Relaxed structures from a DFT study of the gas-phase ligand exchange SiCl4 + AlH(CH3)2 → SiHCl3 + Al(CH3)2Cl

They can include metastable forms and fragments. Learned potentials proposed many of the starting structures.

An intermediate (1 Al, 2 C, 4 Cl, 7 H and 1 Si atoms, singlet), relaxed in ωB97X-D3(BJ):
15
pbc="F F F"
Cl -2.417 -3.125 1.138
Si -1.353 -1.775 -0.036
Cl -0.097 -3.114 -0.947
Cl -0.61 -0.74 1.768
Cl -2.942 -0.934 -1.021
Al 0.385 0.507 0.086
C 2.268 0.059 0.029
H 2.808 0.501 0.883
H 2.748 0.435 -0.89
H 2.422 -1.032 0.065
C -0.543 2.201 -0.046
H -0.287 2.862 0.8
H -0.277 2.739 -0.971
H -1.636 2.061 -0.042
H -0.469 -0.645 -0.816
